Orthorhombic FrAg4Br5 from first principles

FrAg4Br5 was derived from FrK4Br5 (Immm; itself a constructed crystal) by replacing K by Ag.

Method
Structure relaxed by PBEsol in our DFT code. Relaxed separately: the hybrid HSE06 (our DFT code), the machine-learned potential PET-MAD-S 1.6 and r2SCAN (our DFT code).

Computing times, on virtual CPUs of a shared AMD EPYC server
Method | k-points | One run
PBEsol (our DFT code) | 5×5×5 | 60 s on 1 CPU
r2SCAN (our DFT code) | 5×5×5 | 59 s on 1 CPU
mBEEF (VASP) | 5×5×5 | not given
PBEsol0 (VASP) | 3×3×3 | not given
HSE06 (our DFT code) | 4×4×4 | 63 s on 4 CPUs
PET-MAD-S 1.6 | n/a | under 1 s on 1 CPU
One run is the wall time to compute the 10-atom cell from scratch, at fixed geometry with those k-points, plus any analysis of its bands, orbitals and charges, which differs between methods. Semilocal runs correct the energies, forces and stresses of HSE06 (our DFT code) for a coarse k-mesh, and a single run's time leaves them out.

The formation energy's elemental references include the Br2 molecule. The HSE06 k-mesh is coarse, which can put its gap about 0.05 eV off.

Structure
Orthorhombic, Immm (No. 71), with a = 4.070 Å, b = 6.652 Å, c = 20.644 Å
Ag 4i (0, 0, 0.2189), 4i (0, 0, 0.4000)
Br 2d (0, 1/2, 0), 4j (1/2, 0, 0.1348), 4j (0, 1/2, 0.1874)
Fr 2a (0, 0, 0)

Fr has 6 Br at 3.33 to 3.45 Å; Ag has 4 Br at 2.67 to 2.90 Å.

Properties
Property | Method and value
Band gap (eV) | PBEsol gives 0.39, HSE06 gives 1.90, r2SCAN gives 1.13
Formation energy (eV/atom) | PBEsol gives −0.573, HSE06 gives −0.722, PET-MAD-S 1.6 gives −0.746, r2SCAN gives −0.752
Volume per atom (Å³) | PBEsol gives 27.95, HSE06 gives 31.01, PET-MAD-S 1.6 gives 29.54, r2SCAN gives 29.64
Harmonic-mean electron mass (m_e) | PBEsol gives 0.223, HSE06 gives 0.272, r2SCAN gives 0.263
Harmonic-mean hole mass (m_e) | HSE06 gives 0.65
Highest TO phonon at Γ (cm⁻¹) | PBEsol gives 147, PET-MAD-S 1.6 gives 152, r2SCAN gives 144

In PBEsol the gap is indirect; the valence edge is mainly Br p and Ag d; the conduction edge is mainly Ag s and Br s.

Stability
At 0 K, PBEsol finds it unstable, with imaginary vibration at the zone centre (down to 81i cm⁻¹).